Relaxed structures from a DFT study of interstitial B at the metastable form of the coincidence interface of RuAl(110) with O-terminated α-quartz SiO2(0001)

They can include metastable forms and reference structures, such as a clean host or a free molecule. Learned potentials proposed many of the starting structures, and made any amorphous part.

A slab (Al66BO72Ru66Si30, net moment 7.8 μB), relaxed in r2SCAN with the first 38 atoms held:
235
Lattice="0 8.4365 0 -14.9137 0 0 0 0 36.83" pbc="T T F"
Si -7.109 1.477 15.143
Si -12.149 1.539 15.18
Si -4.589 5.694 15.153
Si -9.642 5.775 15.157
Si -14.53 5.957 15.245
Si -2.191 1.655 15.305
O -5.841 2.028 15.995
O -3.254 6.054 16.011
O -13.243 0.809 16.136
O -10.845 1.827 16.102
O -10.687 4.999 16.139
O -5.65 5.104 16.231
O -13.221 6.101 16.18
O -8.434 6.204 16.172
O -8.008 0.705 16.287
O -0.905 1.721 16.315
O -3.345 1.263 16.419
O -0.666 5.483 16.441
Al -2.251 5.518 17.443
Al -5.066 1.272 17.483
Al -14.29 1.354 17.501
Ru -9.938 3.483 17.603
Ru -6.444 3.463 17.618
Al -10.987 1.09 17.748
Al -8.128 5.328 17.744
Al -11.145 5.762 17.732
Ru -9.379 7.643 17.661
Ru -12.75 7.711 17.687
Ru -3.587 7.673 17.713
Al -8.199 1.656 17.82
Ru -0.695 3.489 17.815
Al -14.022 5.457 17.786
Ru -6.732 7.784 17.778
Al -2.129 1.328 17.915
Ru -3.637 3.45 17.902
Al -5.231 5.747 17.865
Ru -0.716 7.587 17.907
Ru -12.616 3.34 17.99
O -3.821 2.892 6.539
O -10.695 7.763 6.499
O -8.731 2.83 6.587
O -1.263 7.031 6.573
O -6.329 7.068 6.592
O -13.502 3.029 6.668
O -4.758 2.113 7.598
O -12.023 5.123 7.561
O -2.283 6.342 7.617
O -9.629 2.01 7.651
O -7.225 6.28 7.682
O -12.547 6.458 7.766
Si -13.15 3.914 7.931
Si -11.302 7.563 7.981
Si -8.737 3.277 8.14
Si -3.821 3.35 8.089
Si -6.302 7.539 8.137
Si -1.307 7.548 8.105
O -1.893 0.548 8.483
O -12.093 0.377 8.633
O -4.468 4.713 8.589
O -6.962 0.453 8.654
O -9.455 4.585 8.672
O -14.401 4.665 8.665
O -12.458 2.996 9.1
O -7.485 2.982 9.123
O -2.607 3.001 9.09
O -10.189 7.081 9.074
O -5.051 7.221 9.111
O -0.147 7.215 9.168
Si -12.057 1.57 9.706
Si -2.03 1.615 9.683
Si -4.547 5.823 9.748
Si -6.997 1.594 9.786
Si -14.495 5.815 9.77
Si -9.589 5.758 9.759
O -10.56 1.694 10.328
O -0.614 1.909 10.382
O -8.134 6.031 10.435
O -5.543 1.827 10.461
O -13.072 6.062 10.488
O -3.117 6.085 10.458
O -3.046 1.03 10.809
O -8.038 1.141 10.942
O -13.062 1.203 10.947
O -5.605 5.308 10.861
O -0.61 5.371 10.947
O -10.581 5.279 10.955
Si -9.539 1.323 11.506
Si -4.471 1.254 11.524
Si -7.06 5.506 11.523
Si -14.528 1.446 11.557
Si -12.03 5.561 11.597
Si -2.06 5.598 11.58
O -4.973 8.287 12.148
O -7.488 4.095 12.196
O -2.527 4.18 12.2
O -9.948 8.375 12.235
O -0.192 0.1 12.255
O -12.524 4.218 12.346
O -9.568 2.526 12.596
O -4.301 2.311 12.748
O -14.515 2.57 12.732
O -6.953 6.622 12.694
O -11.962 6.725 12.718
O -2 6.704 12.778
Si -8.537 3.542 13.297
Si -3.448 3.535 13.341
Si -5.948 7.715 13.303
Si -10.984 7.83 13.34
Si -13.545 3.64 13.443
Si -1.098 7.883 13.409
O -6.798 0.495 13.923
O -11.862 0.619 13.9
O -4.43 4.652 13.942
O -9.295 4.821 13.919
O -14.431 4.824 14.111
O -2.047 0.528 14.164
O -7.825 2.78 14.526
O -5.09 7.087 14.512
O -2.517 3.05 14.593
O -10.2 7.173 14.587
O -0.129 7.316 14.582
O -12.749 2.947 14.667
Ru -6.613 1.346 19.707
Ru -12.628 1.454 19.654
Ru -3.616 5.541 19.719
Ru -9.619 5.591 19.741
Ru -0.727 5.642 19.748
Ru -0.625 1.334 19.804
Ru -9.633 1.36 19.78
Ru -3.715 1.393 19.789
Al -8.133 3.476 19.764
Ru -12.594 5.539 19.766
Ru -6.675 5.599 19.784
Al -11.117 7.684 19.752
Al -5.127 7.684 19.808
Al -2.124 3.45 19.903
Al -14.214 3.522 19.937
Al -10.998 3.501 19.915
Al -5.221 3.501 19.859
Al -14.032 7.693 19.86
Al -8.157 7.698 19.86
Al -2.238 7.739 19.887
Al -8.111 1.346 21.876
Al -14.079 1.366 21.924
Al -11.135 1.379 21.885
Al -5.175 1.374 21.916
Al -2.176 1.359 21.903
Ru -12.609 3.481 21.932
Ru -9.585 3.464 21.939
Ru -6.669 3.482 21.918
Ru -3.668 3.468 21.936
Al -14.115 5.59 21.9
Al -11.098 5.574 21.893
Al -8.158 5.604 21.903
Al -5.129 5.577 21.875
Al -2.184 5.591 21.923
Ru -12.587 7.69 21.901
Ru -9.651 7.702 21.906
Ru -6.633 7.687 21.916
Ru -3.678 7.696 21.929
Ru -0.67 7.694 21.929
Ru -0.695 3.475 21.984
Ru -12.602 1.362 24.013
Ru -9.627 1.375 24.009
Ru -6.649 1.367 24.019
Ru -3.657 1.365 24.027
Ru -0.687 1.371 24.026
Al -11.123 3.473 24.031
Al -5.151 3.47 24.037
Ru -12.612 5.583 24.001
Ru -9.633 5.571 24.02
Ru -6.633 5.576 24.002
Ru -3.67 5.59 24.028
Ru -0.684 5.581 24.027
Al -14.097 7.694 24.037
Al -11.121 7.691 24.035
Al -8.155 7.688 24.002
Al -5.149 7.697 24.03
Al -2.163 7.692 24.036
Al -14.088 3.472 24.064
Al -8.122 3.475 24.063
Al -2.195 3.478 24.079
Al -14.106 1.367 26.108
Al -11.123 1.368 26.099
Al -8.118 1.352 26.095
Al -5.154 1.374 26.117
Al -14.101 5.585 26.104
Al -11.14 5.579 26.091
Al -8.118 5.589 26.075
Al -5.161 5.575 26.123
Ru -6.644 7.684 26.102
Ru -3.649 7.689 26.135
Al -2.173 1.377 26.15
Ru -12.585 3.472 26.164
Ru -9.582 3.474 26.198
Ru -6.672 3.472 26.207
Ru -3.691 3.492 26.182
Ru -0.685 3.481 26.166
Al -2.187 5.581 26.158
Ru -12.618 7.694 26.153
Ru -9.646 7.69 26.151
Ru -0.684 7.692 26.156
Al -8.123 7.69 28.13
Al -5.137 7.746 28.098
Ru -9.647 1.326 28.229
Al -14.091 3.47 28.197
Al -2.159 3.496 28.196
Ru -9.661 5.618 28.2
Al -14.08 7.698 28.219
Al -2.204 7.694 28.19
Ru -0.648 1.347 28.329
Ru -12.593 1.385 28.283
Ru -6.638 1.361 28.279
Ru -3.675 1.407 28.329
Al -11.006 3.473 28.269
Al -5.202 3.458 28.279
Ru -12.605 5.559 28.279
Ru -6.644 5.562 28.28
Ru -0.658 5.61 28.323
Al -11.234 7.689 28.289
Ru -8.116 3.458 28.42
Ru -3.786 5.601 28.453
B -5.303 6.269 29.732
Al -5.096 0.856 30.246
Al -2.159 1.356 30.169
Al -8.28 5.343 30.245
Al -2.139 5.584 30.171
Ru -6.8 7.56 30.235
Ru -9.563 7.662 30.243
Ru -11.054 1.273 30.284
Al -8.192 1.47 30.257
Al -14.066 1.7 30.288
Ru -12.373 3.465 30.328
Al -14.057 5.237 30.287
Ru -11.062 5.639 30.279

A slab (Al66BO72Ru66Si30, net moment 5.8 μB), relaxed in r2SCAN with the first 38 atoms held:
235
Lattice="0 8.4365 0 -14.9137 0 0 0 0 36.83" pbc="T T F"
Si -7.109 1.477 15.143
Si -12.149 1.539 15.18
Si -4.589 5.694 15.153
Si -9.642 5.775 15.157
Si -14.53 5.957 15.245
Si -2.191 1.655 15.305
O -5.841 2.028 15.995
O -3.254 6.054 16.011
O -13.243 0.809 16.136
O -10.845 1.827 16.102
O -10.687 4.999 16.139
O -5.65 5.104 16.231
O -13.221 6.101 16.18
O -8.434 6.204 16.172
O -8.008 0.705 16.287
O -0.905 1.721 16.315
O -3.345 1.263 16.419
O -0.666 5.483 16.441
Al -2.251 5.518 17.443
Al -5.066 1.272 17.483
Al -14.29 1.354 17.501
Ru -9.938 3.483 17.603
Ru -6.444 3.463 17.618
Al -10.987 1.09 17.748
Al -8.128 5.328 17.744
Al -11.145 5.762 17.732
Ru -9.379 7.643 17.661
Ru -12.75 7.711 17.687
Ru -3.587 7.673 17.713
Al -8.199 1.656 17.82
Ru -0.695 3.489 17.815
Al -14.022 5.457 17.786
Ru -6.732 7.784 17.778
Al -2.129 1.328 17.915
Ru -3.637 3.45 17.902
Al -5.231 5.747 17.865
Ru -0.716 7.587 17.907
Ru -12.616 3.34 17.99
O -3.82 2.893 6.538
O -10.695 7.764 6.499
O -8.731 2.831 6.587
O -1.263 7.032 6.573
O -6.33 7.067 6.593
O -13.497 3.031 6.668
O -4.757 2.113 7.598
O -12.02 5.124 7.565
O -2.283 6.343 7.617
O -9.629 2.01 7.65
O -7.224 6.279 7.683
O -12.545 6.459 7.764
Si -13.148 3.915 7.931
Si -11.301 7.564 7.981
Si -8.736 3.277 8.14
Si -3.82 3.35 8.088
Si -6.301 7.538 8.137
Si -1.307 7.548 8.105
O -1.892 0.548 8.483
O -12.091 0.379 8.632
O -4.467 4.714 8.588
O -6.962 0.452 8.654
O -9.455 4.585 8.673
O -14.401 4.666 8.664
O -12.458 2.997 9.102
O -7.485 2.982 9.123
O -2.606 3.001 9.089
O -10.189 7.081 9.074
O -5.05 7.221 9.111
O -0.147 7.215 9.167
Si -12.056 1.571 9.707
Si -2.029 1.615 9.683
Si -4.546 5.823 9.748
Si -6.997 1.594 9.786
Si -14.494 5.815 9.769
Si -9.588 5.758 9.759
O -10.559 1.695 10.328
O -0.613 1.909 10.381
O -8.134 6.031 10.435
O -5.543 1.826 10.46
O -13.071 6.061 10.487
O -3.117 6.085 10.458
O -3.046 1.031 10.809
O -8.038 1.142 10.942
O -13.061 1.202 10.947
O -5.604 5.308 10.86
O -0.609 5.371 10.947
O -10.581 5.279 10.955
Si -9.538 1.324 11.506
Si -4.47 1.254 11.524
Si -7.06 5.506 11.522
Si -14.528 1.446 11.556
Si -12.029 5.562 11.596
Si -2.06 5.598 11.58
O -4.972 8.287 12.148
O -7.488 4.096 12.196
O -2.527 4.18 12.2
O -9.948 8.375 12.235
O -0.192 0.101 12.255
O -12.522 4.219 12.347
O -9.568 2.527 12.596
O -4.301 2.311 12.748
O -14.514 2.571 12.731
O -6.952 6.622 12.693
O -11.962 6.726 12.717
O -2 6.704 12.777
Si -8.537 3.542 13.297
Si -3.447 3.536 13.341
Si -5.947 7.715 13.303
Si -10.984 7.83 13.339
Si -13.544 3.64 13.443
Si -1.097 7.883 13.409
O -6.798 0.495 13.923
O -11.862 0.62 13.9
O -4.43 4.652 13.942
O -9.295 4.821 13.919
O -14.431 4.824 14.111
O -2.048 0.527 14.164
O -7.825 2.78 14.526
O -5.089 7.087 14.511
O -2.516 3.05 14.593
O -10.2 7.172 14.586
O -0.129 7.316 14.581
O -12.749 2.947 14.667
Ru -6.613 1.347 19.708
Ru -12.629 1.453 19.654
Ru -3.617 5.543 19.722
Ru -9.619 5.591 19.741
Ru -0.627 1.334 19.805
Ru -9.633 1.36 19.78
Ru -3.713 1.391 19.792
Al -8.132 3.476 19.762
Ru -12.595 5.54 19.767
Ru -6.674 5.599 19.784
Ru -0.726 5.641 19.751
Al -11.116 7.683 19.75
Al -5.127 7.685 19.807
Al -14.215 3.522 19.937
Al -11 3.501 19.913
Al -5.218 3.5 19.858
Al -2.128 3.451 19.9
Al -14.036 7.692 19.86
Al -8.155 7.698 19.859
Al -2.237 7.738 19.889
Al -8.112 1.347 21.875
Al -14.086 1.366 21.925
Al -11.136 1.38 21.883
Al -5.171 1.374 21.912
Al -2.175 1.357 21.908
Ru -12.609 3.483 21.93
Ru -9.583 3.465 21.935
Ru -6.668 3.482 21.917
Ru -3.668 3.469 21.94
Al -14.12 5.591 21.902
Al -11.094 5.575 21.896
Al -8.158 5.606 21.901
Al -5.128 5.576 21.873
Al -2.183 5.591 21.928
Ru -12.589 7.69 21.895
Ru -9.649 7.703 21.904
Ru -6.63 7.687 21.919
Ru -3.678 7.694 21.933
Ru -0.673 7.694 21.934
Ru -0.701 3.474 21.98
Ru -12.61 1.365 24.01
Ru -9.63 1.374 24.001
Ru -6.64 1.365 24.01
Ru -3.66 1.364 24.033
Ru -0.691 1.366 24.039
Al -14.107 3.473 24.045
Al -11.108 3.477 24.028
Al -5.155 3.469 24.047
Ru -12.614 5.582 23.997
Ru -9.623 5.576 24.025
Ru -6.631 5.581 23.996
Ru -3.672 5.585 24.035
Ru -0.689 5.583 24.039
Al -14.096 7.693 24.036
Al -11.127 7.69 24.021
Al -8.15 7.692 24.008
Al -5.144 7.696 24.034
Al -2.169 7.689 24.049
Al -8.122 3.476 24.061
Al -2.195 3.476 24.082
Al -14.098 1.358 26.13
Al -11.144 1.376 26.085
Al -8.11 1.354 26.061
Al -5.152 1.37 26.135
Ru -12.611 3.475 26.114
Al -14.092 5.591 26.118
Al -11.152 5.575 26.081
Al -8.075 5.59 26.089
Al -5.172 5.573 26.133
Ru -12.615 7.695 26.144
Ru -9.662 7.688 26.132
Ru -6.625 7.693 26.107
Ru -3.662 7.696 26.15
Al -2.184 1.367 26.172
Ru -9.562 3.483 26.215
Ru -6.658 3.466 26.182
Ru -3.689 3.47 26.179
Ru -0.687 3.473 26.166
Al -2.197 5.579 26.172
Ru -0.68 7.69 26.163
Al -11.115 3.476 28.127
Al -8.158 7.717 28.068
Ru -9.654 1.33 28.16
Ru -6.681 1.367 28.246
Al -14.079 3.471 28.174
Al -2.163 3.482 28.197
Ru -9.654 5.638 28.163
Al -14.062 7.697 28.229
Al -5.136 7.653 28.197
Al -2.206 7.68 28.196
Ru -0.651 1.341 28.338
Ru -12.587 1.384 28.315
Al -5.239 3.485 28.288
Ru -12.578 5.569 28.298
Ru -6.675 5.616 28.327
Ru -3.715 5.551 28.315
Ru -0.631 5.602 28.314
Al -11.228 7.702 28.307
Ru -3.71 1.386 28.381
Ru -8.143 3.485 28.528
B -9.737 3.413 30.017
Al -2.175 5.559 30.138
Al -5.259 0.941 30.235
Al -2.149 1.383 30.179
Ru -6.987 7.583 30.184
Ru -10.83 1.48 30.316
Al -8.209 1.514 30.26
Al -14.08 1.774 30.297
Ru -12.31 3.477 30.324
Al -14.07 5.185 30.274
Al -8.279 5.296 30.321
Ru -10.863 5.491 30.287
Ru -9.539 7.678 30.265

A slab (Al66BO72Ru66Si30, net moment 7.8 μB), relaxed in r2SCAN with the first 38 atoms held:
235
Lattice="0 8.4365 0 -14.9137 0 0 0 0 36.83" pbc="T T F"
Si -7.109 1.477 15.143
Si -12.149 1.539 15.18
Si -4.589 5.694 15.153
Si -9.642 5.775 15.157
Si -14.53 5.957 15.245
Si -2.191 1.655 15.305
O -5.841 2.028 15.995
O -3.254 6.054 16.011
O -13.243 0.809 16.136
O -10.845 1.827 16.102
O -10.687 4.999 16.139
O -5.65 5.104 16.231
O -13.221 6.101 16.18
O -8.434 6.204 16.172
O -8.008 0.705 16.287
O -0.905 1.721 16.315
O -3.345 1.263 16.419
O -0.666 5.483 16.441
Al -2.251 5.518 17.443
Al -5.066 1.272 17.483
Al -14.29 1.354 17.501
Ru -9.938 3.483 17.603
Ru -6.444 3.463 17.618
Al -10.987 1.09 17.748
Al -8.128 5.328 17.744
Al -11.145 5.762 17.732
Ru -9.379 7.643 17.661
Ru -12.75 7.711 17.687
Ru -3.587 7.673 17.713
Al -8.199 1.656 17.82
Ru -0.695 3.489 17.815
Al -14.022 5.457 17.786
Ru -6.732 7.784 17.778
Al -2.129 1.328 17.915
Ru -3.637 3.45 17.902
Al -5.231 5.747 17.865
Ru -0.716 7.587 17.907
Ru -12.616 3.34 17.99
O -3.821 2.892 6.539
O -10.695 7.763 6.499
O -8.73 2.83 6.587
O -1.264 7.031 6.573
O -6.33 7.068 6.593
O -13.501 3.03 6.667
O -9.628 2.009 7.65
O -4.758 2.113 7.599
O -12.023 5.123 7.559
O -2.283 6.342 7.617
O -7.225 6.28 7.683
O -12.546 6.458 7.764
Si -13.149 3.913 7.93
Si -11.302 7.563 7.98
Si -8.737 3.276 8.14
Si -3.821 3.35 8.089
Si -6.302 7.538 8.138
Si -1.307 7.548 8.104
O -1.892 0.547 8.483
O -12.093 0.376 8.633
O -4.468 4.713 8.588
O -6.962 0.453 8.654
O -9.456 4.584 8.673
O -14.401 4.665 8.665
O -12.456 2.996 9.099
O -7.485 2.982 9.124
O -2.607 3.001 9.09
O -10.189 7.08 9.074
O -5.051 7.221 9.111
O -0.147 7.214 9.167
Si -12.056 1.57 9.706
Si -2.03 1.614 9.683
Si -4.546 5.823 9.748
Si -6.997 1.594 9.787
Si -14.494 5.814 9.769
Si -9.589 5.758 9.759
O -10.559 1.693 10.327
O -0.614 1.909 10.382
O -8.134 6.03 10.434
O -5.543 1.827 10.461
O -13.071 6.062 10.487
O -3.117 6.084 10.458
O -3.046 1.029 10.809
O -8.038 1.141 10.942
O -13.062 1.203 10.947
O -5.604 5.308 10.861
O -0.609 5.371 10.947
O -10.581 5.28 10.956
Si -9.539 1.323 11.506
Si -4.47 1.254 11.524
Si -7.06 5.506 11.522
Si -14.528 1.447 11.556
Si -12.029 5.562 11.597
Si -2.06 5.598 11.579
O -4.973 8.287 12.148
O -7.488 4.095 12.196
O -2.526 4.18 12.2
O -9.948 8.375 12.235
O -0.192 0.1 12.255
O -12.523 4.219 12.346
O -9.568 2.527 12.596
O -4.3 2.311 12.748
O -14.515 2.571 12.732
O -6.953 6.622 12.693
O -11.962 6.725 12.718
O -2 6.704 12.777
Si -8.537 3.542 13.297
Si -3.447 3.536 13.341
Si -5.948 7.715 13.302
Si -10.984 7.83 13.34
Si -13.544 3.64 13.443
Si -1.097 7.883 13.409
O -6.798 0.495 13.923
O -11.862 0.62 13.9
O -4.43 4.652 13.942
O -9.295 4.821 13.919
O -14.431 4.824 14.111
O -2.047 0.528 14.164
O -7.826 2.78 14.526
O -5.09 7.086 14.511
O -2.517 3.05 14.593
O -10.2 7.173 14.587
O -0.129 7.316 14.582
O -12.749 2.947 14.666
Ru -6.613 1.344 19.706
Ru -12.629 1.453 19.654
Ru -3.616 5.539 19.719
Ru -9.619 5.59 19.742
Ru -0.727 5.64 19.749
Ru -0.626 1.332 19.803
Ru -9.633 1.358 19.78
Ru -3.715 1.391 19.789
Al -8.134 3.475 19.764
Ru -12.594 5.537 19.766
Ru -6.674 5.597 19.784
Al -11.117 7.682 19.752
Al -5.128 7.682 19.808
Al -2.124 3.447 19.902
Al -14.215 3.52 19.937
Al -10.998 3.499 19.914
Al -5.221 3.499 19.859
Al -14.032 7.69 19.86
Al -8.157 7.696 19.86
Al -2.238 7.736 19.887
Al -8.111 1.346 21.875
Al -14.08 1.363 21.922
Al -11.137 1.378 21.882
Al -5.175 1.372 21.913
Al -2.177 1.356 21.902
Ru -12.609 3.48 21.931
Ru -9.585 3.463 21.939
Ru -6.67 3.483 21.917
Ru -3.668 3.466 21.937
Al -14.115 5.587 21.901
Al -11.097 5.572 21.896
Al -8.159 5.604 21.904
Al -5.13 5.574 21.878
Al -2.184 5.587 21.923
Ru -12.587 7.687 21.901
Ru -9.652 7.701 21.906
Ru -6.633 7.685 21.916
Ru -3.678 7.693 21.929
Ru -0.67 7.691 21.929
Ru -0.695 3.47 21.984
Ru -12.605 1.359 24.009
Ru -9.631 1.374 24.002
Ru -6.648 1.369 24.017
Ru -3.66 1.358 24.024
Ru -0.689 1.364 24.025
Al -11.123 3.473 24.031
Al -5.152 3.468 24.036
Ru -12.609 5.58 24.005
Ru -9.63 5.571 24.026
Ru -6.635 5.579 24.005
Ru -3.667 5.583 24.03
Ru -0.682 5.575 24.027
Al -14.097 7.688 24.037
Al -11.122 7.688 24.035
Al -8.156 7.69 24.002
Al -5.149 7.692 24.03
Al -2.164 7.685 24.036
Al -14.088 3.469 24.064
Al -8.122 3.476 24.063
Al -2.195 3.47 24.079
Al -14.108 1.36 26.102
Al -11.128 1.367 26.089
Al -8.131 1.356 26.079
Al -5.156 1.37 26.12
Al -14.1 5.578 26.109
Al -11.136 5.578 26.101
Al -8.105 5.593 26.09
Al -5.159 5.57 26.12
Al -2.174 5.567 26.15
Ru -6.645 7.701 26.102
Ru -3.649 7.69 26.135
Al -2.186 1.364 26.158
Ru -12.585 3.47 26.164
Ru -9.583 3.476 26.198
Ru -6.673 3.469 26.207
Ru -3.691 3.454 26.181
Ru -0.686 3.466 26.166
Ru -12.619 7.692 26.153
Ru -9.647 7.687 26.151
Ru -0.684 7.687 26.156
Al -5.137 7.634 28.098
Al -8.124 7.691 28.13
Ru -9.664 1.327 28.204
Al -2.159 3.448 28.196
Al -14.092 3.472 28.197
Ru -9.647 5.618 28.225
Al -14.081 7.683 28.219
Al -2.205 7.685 28.19
Ru -0.659 1.333 28.323
Ru -12.604 1.385 28.276
Ru -6.644 1.38 28.279
Al -11.007 3.473 28.269
Al -5.203 3.485 28.278
Ru -3.675 5.536 28.329
Ru -12.595 5.56 28.286
Ru -6.639 5.581 28.281
Ru -0.649 5.597 28.327
Al -11.234 7.69 28.289
Ru -8.118 3.485 28.419
Ru -3.786 1.343 28.452
B -5.303 0.673 29.733
Al -2.14 1.356 30.17
Al -8.279 1.597 30.245
Al -2.158 5.582 30.169
Al -5.095 6.087 30.246
Ru -9.564 7.715 30.243
Ru -6.801 7.818 30.235
Ru -11.07 1.299 30.28
Al -14.056 1.704 30.285
Ru -12.374 3.479 30.328
Al -14.07 5.241 30.29
Al -8.196 5.471 30.257
Ru -11.047 5.665 30.283

A slab (Al66BO72Ru66Si30, net moment 6.1 μB), relaxed in r2SCAN with the first 38 atoms held:
235
Lattice="0 8.4365 0 -14.9137 0 0 0 0 36.83" pbc="T T F"
Si -7.109 1.477 15.143
Si -12.149 1.539 15.18
Si -4.589 5.694 15.153
Si -9.642 5.775 15.157
Si -14.53 5.957 15.245
Si -2.191 1.655 15.305
O -5.841 2.028 15.995
O -3.254 6.054 16.011
O -13.243 0.809 16.136
O -10.845 1.827 16.102
O -10.687 4.999 16.139
O -5.65 5.104 16.231
O -13.221 6.101 16.18
O -8.434 6.204 16.172
O -8.008 0.705 16.287
O -0.905 1.721 16.315
O -3.345 1.263 16.419
O -0.666 5.483 16.441
Al -2.251 5.518 17.443
Al -5.066 1.272 17.483
Al -14.29 1.354 17.501
Ru -9.938 3.483 17.603
Ru -6.444 3.463 17.618
Al -10.987 1.09 17.748
Al -8.128 5.328 17.744
Al -11.145 5.762 17.732
Ru -9.379 7.643 17.661
Ru -12.75 7.711 17.687
Ru -3.587 7.673 17.713
Al -8.199 1.656 17.82
Ru -0.695 3.489 17.815
Al -14.022 5.457 17.786
Ru -6.732 7.784 17.778
Al -2.129 1.328 17.915
Ru -3.637 3.45 17.902
Al -5.231 5.747 17.865
Ru -0.716 7.587 17.907
Ru -12.616 3.34 17.99
O -3.821 2.891 6.539
O -10.695 7.766 6.499
O -8.728 2.831 6.586
O -1.264 7.031 6.572
O -6.33 7.067 6.592
O -13.499 3.03 6.667
O -9.626 2.009 7.648
O -4.757 2.112 7.599
O -12.021 5.123 7.563
O -2.283 6.341 7.617
O -7.225 6.279 7.683
O -12.545 6.458 7.762
Si -13.148 3.913 7.931
Si -11.301 7.563 7.98
Si -8.735 3.276 8.139
Si -3.82 3.349 8.089
Si -6.301 7.538 8.137
Si -1.307 7.547 8.104
O -1.893 0.547 8.483
O -12.093 0.375 8.635
O -4.467 4.712 8.589
O -6.961 0.452 8.654
O -9.455 4.583 8.674
O -14.4 4.665 8.665
O -12.457 2.995 9.1
O -7.483 2.982 9.122
O -2.606 3 9.089
O -10.188 7.079 9.073
O -5.05 7.22 9.111
O -0.147 7.214 9.166
Si -12.056 1.569 9.707
Si -2.029 1.614 9.683
Si -4.546 5.822 9.748
Si -6.996 1.593 9.786
Si -14.494 5.814 9.769
Si -9.588 5.757 9.759
O -10.558 1.693 10.327
O -0.612 1.908 10.381
O -8.133 6.03 10.434
O -5.542 1.826 10.46
O -13.071 6.062 10.487
O -3.116 6.084 10.457
O -3.045 1.03 10.81
O -8.037 1.142 10.942
O -13.061 1.203 10.949
O -5.603 5.308 10.861
O -0.609 5.371 10.947
O -10.58 5.28 10.955
Si -9.538 1.323 11.506
Si -4.47 1.254 11.524
Si -7.059 5.506 11.522
Si -14.528 1.446 11.557
Si -12.029 5.562 11.596
Si -2.059 5.598 11.579
O -4.972 8.287 12.148
O -7.487 4.096 12.197
O -2.526 4.18 12.2
O -9.948 8.375 12.236
O -0.192 0.1 12.255
O -12.523 4.219 12.346
O -9.568 2.527 12.595
O -4.3 2.311 12.747
O -14.515 2.571 12.731
O -6.953 6.622 12.693
O -11.962 6.726 12.717
O -2 6.704 12.777
Si -8.537 3.542 13.297
Si -3.447 3.536 13.341
Si -5.947 7.715 13.303
Si -10.984 7.83 13.34
Si -13.544 3.64 13.443
Si -1.097 7.883 13.409
O -6.798 0.495 13.922
O -11.862 0.62 13.9
O -4.43 4.652 13.942
O -9.295 4.821 13.919
O -14.431 4.824 14.111
O -2.048 0.527 14.164
O -7.826 2.78 14.526
O -5.09 7.087 14.512
O -2.516 3.05 14.593
O -10.2 7.173 14.586
O -0.129 7.316 14.582
O -12.749 2.947 14.666
Ru -6.614 1.347 19.71
Ru -12.628 1.454 19.655
Ru -3.619 5.542 19.721
Ru -9.618 5.59 19.74
Ru -0.725 5.641 19.748
Ru -0.627 1.335 19.804
Ru -9.633 1.36 19.781
Ru -3.714 1.392 19.792
Al -8.132 3.476 19.763
Ru -12.594 5.539 19.767
Ru -6.674 5.599 19.784
Al -11.115 7.683 19.75
Al -5.129 7.686 19.806
Al -14.213 3.522 19.938
Al -10.999 3.501 19.916
Al -5.219 3.5 19.859
Al -2.128 3.45 19.899
Al -14.035 7.693 19.859
Al -8.155 7.698 19.859
Al -2.238 7.738 19.887
Al -8.113 1.347 21.88
Al -14.084 1.367 21.925
Al -11.132 1.381 21.888
Al -5.172 1.375 21.916
Al -2.175 1.358 21.907
Ru -12.607 3.482 21.933
Ru -9.581 3.466 21.94
Ru -6.669 3.482 21.92
Ru -3.668 3.469 21.94
Al -14.118 5.591 21.9
Al -11.094 5.575 21.894
Al -8.157 5.608 21.899
Al -5.132 5.576 21.875
Al -2.18 5.592 21.919
Ru -12.587 7.692 21.894
Ru -9.65 7.703 21.904
Ru -6.63 7.689 21.919
Ru -3.678 7.695 21.931
Ru -0.673 7.695 21.93
Ru -0.7 3.474 21.979
Ru -12.606 1.366 24.012
Ru -9.628 1.374 24.013
Ru -6.642 1.369 24.019
Ru -3.658 1.366 24.033
Ru -0.689 1.367 24.037
Al -14.106 3.474 24.047
Al -11.103 3.476 24.036
Al -5.154 3.469 24.046
Ru -12.611 5.582 23.995
Ru -9.623 5.576 24.025
Ru -6.638 5.576 23.999
Ru -3.663 5.584 24.02
Ru -0.691 5.584 24.031
Al -14.098 7.694 24.029
Al -11.125 7.692 24.02
Al -8.15 7.694 24.005
Al -5.145 7.695 24.029
Al -2.169 7.692 24.044
Al -8.125 3.474 24.075
Al -2.189 3.474 24.085
Al -14.102 1.361 26.129
Al -11.13 1.377 26.097
Al -8.116 1.356 26.083
Al -5.153 1.369 26.137
Ru -12.61 3.477 26.117
Al -14.102 5.588 26.099
Al -11.133 5.572 26.078
Al -8.112 5.595 26.095
Al -5.148 5.573 26.088
Ru -12.619 7.693 26.135
Ru -9.658 7.689 26.135
Ru -6.629 7.688 26.103
Ru -3.659 7.7 26.143
Al -2.18 1.369 26.175
Ru -9.555 3.484 26.242
Ru -6.661 3.471 26.209
Ru -3.686 3.466 26.176
Ru -0.683 3.474 26.175
Al -2.196 5.578 26.166
Ru -0.681 7.693 26.155
Al -11.127 3.469 28.146
Al -8.149 7.741 28.062
Ru -9.649 1.362 28.214
Al -14.074 3.48 28.201
Al -2.171 3.482 28.199
Al -14.069 7.704 28.218
Al -5.141 7.657 28.194
Al -2.198 7.683 28.188
Ru -0.651 1.346 28.346
Ru -12.588 1.38 28.298
Ru -6.668 1.363 28.263
Al -5.207 3.475 28.298
Ru -12.572 5.584 28.256
Ru -9.65 5.625 28.277
Ru -6.649 5.619 28.254
Ru -3.722 5.561 28.306
Ru -0.63 5.607 28.309
Al -11.209 7.725 28.252
Ru -3.71 1.372 28.387
Ru -8.063 3.529 28.528
B -8.109 5.504 29.694
Al -2.181 5.573 30.126
Al -5.266 0.888 30.247
Al -2.15 1.374 30.183
Ru -7.009 7.496 30.191
Ru -9.563 7.581 30.243
Ru -10.893 1.382 30.338
Al -8.181 1.425 30.273
Al -14.037 1.729 30.287
Ru -12.366 3.508 30.315
Al -14.034 5.324 30.268
Al -9.715 3.773 30.443
Ru -11.224 5.856 30.362
